Relaxed surfaces of TaC2Ti2O3LiMg (R3m)

Miller indices refer to the conventional cell with roughly a = 3.0 Å, c = 37.2 Å. A slab's termination, or an adsorbate's site, needn't be the most stable one. Unless it was free, the lattice is the bulk crystal's, which may come from another functional.

A (0001) slab (2 C, 1 Li, 1 Mg, 3 O, 1 Ta and 2 Ti atoms), relaxed in r2SCAN with the first 4 atoms held:
10
Lattice="3.0499 0 0 -1.525 2.6413 0 0 0 25.7622" pbc="T T F"
O 0 0 11.005
Ti 0 1.761 12.241
C 1.525 0.88 13.373
Ta 0 0 14.702
Li 0 0 7.706
O 0 1.761 8.597
Mg 1.525 0.88 9.67
C 0 1.761 16.033
Ti 1.525 0.88 17.327
O 0 0 18.217

A (1 0 -1 10) slab (10 C, 5 Li, 5 Mg, 15 O, 5 Ta and 10 Ti atoms), relaxed in r2SCAN with the first 10 atoms held:
50
Lattice="3.0499 0 0 0 15.2086 0 0 0 23.7625" pbc="T T F"
C 1.525 7.636 11.809
Ti 0 9.115 11.839
Li 0 12.271 11.757
O 1.525 13.707 11.818
O 1.525 1.49 11.853
Ti 0 3.008 11.855
C 1.525 4.441 11.918
Ta 0 6.034 11.866
O 1.525 10.507 11.93
Mg 0 14.964 12.005
C 1.525 4.525 7.422
C 1.525 1.365 7.514
Ta 0 2.935 7.639
Ti 0 6.003 7.648
Li 0 9.488 7.602
O 1.525 10.733 7.603
O 1.525 7.395 7.666
Mg 0 11.972 7.748
O 1.525 13.754 7.696
Ti 0 15.159 7.771
Li 1.525 10.782 9.618
Ti 1.525 1.508 9.744
C 0 2.92 9.735
Ta 1.525 4.471 9.728
C 0 6.082 9.658
Ti 1.525 7.595 9.675
O 0 12.182 9.736
O 0 15.196 9.726
O 0 8.966 9.774
Mg 1.525 13.408 9.868
Li 1.525 13.808 13.917
O 0 0.024 13.969
O 0 3.015 13.993
Ti 1.525 4.551 13.992
Ta 1.525 7.57 14.009
C 0 9.15 14.012
Ti 1.525 10.582 13.957
Mg 1.525 1.284 14.121
C 0 5.98 14.078
O 0 12.03 14.063
Ti 0 12.181 15.945
Li 0 0.048 16.009
O 1.525 1.594 16.096
Mg 0 2.83 16.129
O 1.525 4.506 16.136
Ti 0 6.077 16.096
Ta 0 9.123 16.104
O 1.525 13.421 16.116
C 1.525 10.67 16.174
C 1.525 7.523 16.323

A (0001) slab (6 C, 3 Li, 3 Mg, 9 O, 3 Ta and 6 Ti atoms), relaxed in r2SCAN with the first 12 atoms held:
30
Lattice="5.2826 0 0 2.6413 4.5749 0 0 0 27.301" pbc="T T F"
Ti 1.761 0 12.241
Ti 4.402 1.525 12.241
Ti 1.761 3.05 12.241
C 3.522 0 13.373
C 0.88 1.525 13.373
C 3.522 3.05 13.373
Ta 0 0 14.702
Ta 2.641 1.525 14.702
Ta 5.283 3.05 14.702
C 1.761 0 16.041
C 4.402 1.525 16.041
C 1.761 3.05 16.041
Li 0 0 7.748
Li 2.642 1.525 7.748
O 1.71 0.089 8.591
O 4.351 1.436 8.592
O 1.863 3.05 8.591
Mg 6.12 1.601 9.504
Mg 3.609 3.05 9.504
Mg 6.119 4.498 9.504
O 5.283 3.051 10.938
O 2.639 1.524 11.026
O 2.642 4.572 11.026
Ti 0.911 1.526 17.237
Ti 3.507 3.077 17.237
Ti 6.148 4.548 17.237
O 5.243 0.068 18.307
O 2.72 1.525 18.307
O 5.243 2.981 18.309
Li 4.402 1.525 19.302
